Relaxed surfaces of IrAu7Zn8Sn8 (P-42m)

Miller indices refer to the conventional cell with roughly a = 6.3 Å, c = 12.6 Å. A slab's termination, or an adsorbate's site, needn't be the most stable one. Unless it was free, the lattice is the bulk crystal's, which may come from another functional.

A (110) slab (14 Au, 2 Ir, 16 Sn and 16 Zn atoms), relaxed in RPBE with the first 24 atoms held:
48
Lattice="9.1387 0 0 0 12.9101 0 0 0 21.2557" pbc="T T F"
Au 0 0 9.526
Ir 4.569 0 9.526
Sn 2.365 1.547 9.526
Sn 6.774 1.547 9.526
Zn 2.292 4.828 9.526
Zn 6.847 4.828 9.526
Au 0 6.455 9.526
Au 4.569 6.455 9.526
Sn 2.285 8.077 9.526
Sn 6.853 8.077 9.526
Zn 2.366 11.373 9.526
Zn 6.772 11.373 9.526
Zn 4.569 1.537 11.729
Sn 4.569 11.363 11.731
Au 2.285 3.209 11.811
Au 6.854 3.209 11.811
Sn 0 4.833 11.812
Sn 4.569 4.833 11.81
Zn 0 8.082 11.818
Zn 4.569 8.082 11.804
Au 2.285 9.701 11.811
Au 6.854 9.701 11.811
Zn 0 1.537 11.893
Sn 0 11.363 11.891
Sn 4.569 5.086 6.925
Sn 0 5.156 6.903
Sn 0 11.437 7.028
Sn 4.569 11.491 7.229
Au 2.277 3.474 7.298
Au 6.861 3.474 7.298
Au 2.269 9.817 7.305
Au 6.87 9.817 7.305
Zn 0 8.306 7.444
Zn 4.569 8.355 7.507
Zn 0 2.121 7.71
Zn 4.569 2.072 7.739
Zn 2.283 5.421 13.601
Zn 6.856 5.421 13.601
Zn 2.197 11.533 13.948
Zn 6.942 11.533 13.948
Ir 0 0.085 13.956
Au 4.569 0.122 14.036
Au 4.569 6.754 14.043
Au 0 6.748 14.058
Sn 2.143 1.617 14.282
Sn 6.996 1.617 14.282
Sn 2.288 8.415 14.416
Sn 6.85 8.415 14.416

A (110) slab (14 Au, 2 Ir, 16 Sn and 16 Zn atoms), relaxed in RPBE with the first 24 atoms held:
48
Lattice="9.1387 0 0 0 12.9101 0 0 0 21.2557" pbc="T T F"
Sn 4.569 5.086 5.675
Sn 0 5.156 5.653
Sn 0 11.437 5.778
Au 2.277 3.474 6.048
Au 6.861 3.474 6.048
Sn 4.569 11.491 5.979
Au 2.269 9.817 6.055
Au 6.87 9.817 6.055
Zn 0 8.306 6.194
Zn 4.569 8.355 6.257
Zn 0 2.121 6.46
Zn 4.569 2.072 6.489
Au 0 0 8.276
Ir 4.569 0 8.276
Sn 2.365 1.547 8.276
Sn 6.774 1.547 8.276
Zn 2.292 4.828 8.276
Zn 6.847 4.828 8.276
Au 0 6.455 8.276
Au 4.569 6.455 8.276
Sn 2.285 8.077 8.276
Sn 6.853 8.077 8.276
Zn 2.366 11.373 8.276
Zn 6.772 11.373 8.276
Zn 4.569 1.611 10.446
Zn 4.569 8.215 10.44
Sn 4.569 11.369 10.446
Zn 0 8.213 10.461
Sn 0 11.344 10.543
Zn 0 1.627 10.636
Au 2.296 3.165 10.64
Au 6.842 3.165 10.64
Sn 0 4.827 10.561
Sn 4.569 4.843 10.576
Au 2.288 9.656 10.583
Au 6.85 9.656 10.583
Zn 2.283 5.534 12.251
Zn 6.856 5.534 12.251
Ir 0 0.064 12.621
Zn 2.194 11.53 12.622
Zn 6.945 11.53 12.622
Au 4.569 0.12 12.745
Au 0 6.835 12.712
Au 4.569 6.854 12.705
Sn 2.138 1.567 13.072
Sn 7 1.567 13.072
Sn 2.284 8.449 13.207
Sn 6.855 8.449 13.207

A (110) slab (14 Au, 2 Ir, 16 Sn and 16 Zn atoms), relaxed in RPBE with the first 24 atoms held:
48
Lattice="9.1387 0 0 0 12.9101 0 0 0 21.2557" pbc="T T F"
Sn 2.288 8.415 5.589
Sn 6.85 8.415 5.589
Sn 2.143 1.617 5.724
Sn 6.996 1.617 5.724
Au 0 6.748 5.948
Ir 0 0.085 6.05
Au 4.569 0.122 5.97
Au 4.569 6.754 5.963
Zn 2.197 11.533 6.058
Zn 6.942 11.533 6.058
Zn 2.283 5.421 6.405
Zn 6.856 5.421 6.405
Zn 0 1.537 8.113
Sn 0 11.363 8.115
Au 2.285 3.209 8.195
Au 6.854 3.209 8.195
Sn 0 4.833 8.194
Sn 4.569 4.833 8.195
Zn 0 8.082 8.187
Zn 4.569 8.082 8.202
Au 2.285 9.701 8.195
Au 6.854 9.701 8.195
Zn 4.569 1.537 8.276
Sn 4.569 11.363 8.275
Zn 2.285 4.993 10.343
Zn 6.854 4.993 10.343
Sn 2.293 1.473 10.393
Sn 6.846 1.473 10.393
Ir 4.569 0.019 10.532
Au 0 6.449 10.46
Au 4.569 6.436 10.473
Sn 2.281 8.127 10.475
Sn 6.857 8.127 10.475
Zn 2.396 11.375 10.473
Zn 6.743 11.375 10.473
Au 0 12.728 10.652
Zn 0 2.223 12.122
Zn 4.569 2.182 12.071
Au 2.276 3.545 12.532
Au 6.862 3.545 12.532
Zn 4.569 8.31 12.498
Zn 0 8.27 12.582
Au 2.289 9.795 12.733
Au 6.849 9.795 12.733
Sn 4.569 11.472 12.791
Sn 4.569 5.103 13.063
Sn 0 5.192 13.079
Sn 0 11.324 13.12

A (110) slab with S added as an adsorbate (14 Au, 2 Ir, 1 S, 16 Sn and 16 Zn atoms), relaxed in RPBE with the first 24 atoms held:
49
Lattice="9.1387 0 0 0 12.9101 0 0 0 21.2557" pbc="T T F"
Sn 4.569 5.086 5.675
Sn 0 5.156 5.653
Sn 0 11.437 5.778
Au 2.277 3.474 6.048
Au 6.861 3.474 6.048
Sn 4.569 11.491 5.979
Au 2.269 9.817 6.055
Au 6.87 9.817 6.055
Zn 0 8.306 6.194
Zn 4.569 8.355 6.257
Zn 0 2.121 6.46
Zn 4.569 2.072 6.489
Au 0 0 8.276
Ir 4.569 0 8.276
Sn 2.365 1.547 8.276
Sn 6.774 1.547 8.276
Zn 2.292 4.828 8.276
Zn 6.847 4.828 8.276
Au 0 6.455 8.276
Au 4.569 6.455 8.276
Sn 2.285 8.077 8.276
Sn 6.853 8.077 8.276
Zn 2.366 11.373 8.276
Zn 6.772 11.373 8.276
Sn 4.569 11.316 10.391
Zn 4.569 1.552 10.482
Sn 0 4.752 10.53
Sn 4.569 4.796 10.536
Zn 0 8.184 10.494
Zn 4.569 8.181 10.474
Au 2.296 3.129 10.642
Au 6.843 3.129 10.642
Au 2.277 9.647 10.586
Au 6.862 9.647 10.586
Sn 0 11.363 10.558
Zn 0 1.526 10.782
Zn 2.281 5.44 12.282
Zn 6.858 5.44 12.282
Au 0 6.734 12.692
Au 4.569 6.759 12.7
Ir 0 12.749 12.824
Au 4.569 12.766 12.771
Zn 2.236 11.247 12.884
Zn 6.902 11.247 12.884
Sn 2.142 1.438 12.972
Sn 6.997 1.438 12.972
Sn 2.272 8.365 13.195
Sn 6.867 8.365 13.195
S 0 10.979 14.259

A (110) slab with S added as an adsorbate (14 Au, 2 Ir, 1 S, 16 Sn and 16 Zn atoms), relaxed in RPBE with the first 24 atoms held:
49
Lattice="9.1387 0 0 0 12.9101 0 0 0 21.2557" pbc="T T F"
Sn 4.569 5.086 5.675
Sn 0 5.156 5.653
Sn 0 11.437 5.778
Au 2.277 3.474 6.048
Au 6.861 3.474 6.048
Sn 4.569 11.491 5.979
Au 2.269 9.817 6.055
Au 6.87 9.817 6.055
Zn 0 8.306 6.194
Zn 4.569 8.355 6.257
Zn 0 2.121 6.46
Zn 4.569 2.072 6.489
Au 0 0 8.276
Ir 4.569 0 8.276
Sn 2.365 1.547 8.276
Sn 6.774 1.547 8.276
Zn 2.292 4.828 8.276
Zn 6.847 4.828 8.276
Au 0 6.455 8.276
Au 4.569 6.455 8.276
Sn 2.285 8.077 8.276
Sn 6.853 8.077 8.276
Zn 2.366 11.373 8.276
Zn 6.772 11.373 8.276
Zn 4.573 1.697 10.346
Zn 0.017 1.703 10.512
Au 2.292 3.216 10.513
Au 6.863 3.227 10.515
Sn 4.639 11.447 10.53
Sn 0.02 4.874 10.557
Sn 4.563 4.868 10.585
Zn 0.029 8.175 10.603
Zn 4.481 8.199 10.552
Au 6.82 9.633 10.561
Au 2.239 9.759 10.625
Sn 8.985 11.424 10.693
Zn 2.275 11.934 12.343
Ir 0.079 0.316 12.641
Au 4.454 0.543 12.709
Zn 2.322 5.007 12.734
Zn 6.888 4.91 12.762
Au 0.035 6.512 12.82
Au 4.613 6.568 12.796
Sn 7.029 1.722 12.998
Sn 2.316 8.154 13.029
Sn 6.892 8.191 12.985
Sn 2.023 2.035 13.173
Zn 8.036 11.406 13.808
S 7.036 9.744 14.904

A (110) slab with S added as an adsorbate (14 Au, 2 Ir, 1 S, 16 Sn and 16 Zn atoms), relaxed in RPBE with the first 24 atoms held:
49
Lattice="9.1387 0 0 0 12.9101 0 0 0 21.2557" pbc="T T F"
Sn 2.288 8.415 5.589
Sn 6.85 8.415 5.589
Sn 2.143 1.617 5.724
Sn 6.996 1.617 5.724
Au 0 6.748 5.948
Ir 0 0.085 6.05
Au 4.569 0.122 5.97
Au 4.569 6.754 5.963
Zn 2.197 11.533 6.058
Zn 6.942 11.533 6.058
Zn 2.283 5.421 6.405
Zn 6.856 5.421 6.405
Zn 0 1.537 8.113
Sn 0 11.363 8.115
Au 2.285 3.209 8.195
Au 6.854 3.209 8.195
Sn 0 4.833 8.194
Sn 4.569 4.833 8.195
Zn 0 8.082 8.187
Zn 4.569 8.082 8.202
Au 2.285 9.701 8.195
Au 6.854 9.701 8.195
Zn 4.569 1.537 8.276
Sn 4.569 11.363 8.275
Zn 6.847 4.982 10.333
Sn 2.367 1.535 10.421
Sn 6.878 1.459 10.355
Au 9.116 6.493 10.43
Ir 4.593 0.027 10.538
Zn 2.206 4.877 10.473
Au 4.52 6.341 10.531
Sn 2.318 8.088 10.469
Sn 6.795 8.109 10.455
Zn 2.427 11.396 10.453
Zn 6.775 11.38 10.48
Au 0.057 12.713 10.596
Zn 0.121 1.882 12.289
Zn 4.73 1.721 12.424
Au 7.151 3.399 12.408
Zn 9.13 8.417 12.449
Zn 4.554 8.383 12.489
Au 2.129 3.509 12.74
Au 2.278 9.848 12.693
Au 6.849 9.818 12.721
Sn 4.577 11.453 12.816
Sn 0.034 5.272 13.033
Sn 9.125 11.376 13.135
Sn 5.439 5.488 13.217
S 4.222 3.239 14.047

A (110) slab (14 Au, 2 Ir, 16 Sn and 16 Zn atoms), relaxed in RPBE with the first 24 atoms held:
48
Lattice="9.1387 0 0 0 12.9101 0 0 0 21.2557" pbc="T T F"
Sn 4.569 5.086 5.675
Sn 0 5.156 5.653
Sn 0 11.437 5.778
Au 2.277 3.474 6.048
Au 6.861 3.474 6.048
Sn 4.569 11.491 5.979
Au 2.269 9.817 6.055
Au 6.87 9.817 6.055
Zn 0 8.306 6.194
Zn 4.569 8.355 6.257
Zn 0 2.121 6.46
Zn 4.569 2.072 6.489
Au 0 0 8.276
Ir 4.569 0 8.276
Sn 2.365 1.547 8.276
Sn 6.774 1.547 8.276
Zn 2.292 4.828 8.276
Zn 6.847 4.828 8.276
Au 0 6.455 8.276
Au 4.569 6.455 8.276
Sn 2.285 8.077 8.276
Sn 6.853 8.077 8.276
Zn 2.366 11.373 8.276
Zn 6.772 11.373 8.276
Zn 4.559 1.647 10.381
Sn 0.01 4.794 10.527
Zn 4.513 8.233 10.471
Zn 9.13 8.206 10.51
Sn 4.604 11.382 10.473
Au 2.309 3.186 10.617
Au 6.869 3.154 10.64
Sn 4.591 4.843 10.565
Au 6.817 9.616 10.578
Au 2.244 9.706 10.566
Sn 9.024 11.37 10.579
Zn 0.052 1.578 10.661
Zn 2.322 5.417 12.309
Zn 6.858 5.371 12.344
Zn 2.174 11.564 12.572
Ir 9.136 0.011 12.727
Au 4.327 0.255 12.678
Au 0.02 6.683 12.697
Au 4.584 6.808 12.724
Sn 6.9 1.336 12.854
Sn 1.963 1.739 13.112
Sn 6.909 8.33 13.125
Sn 2.251 8.368 13.119
Zn 8.035 10.858 13.617
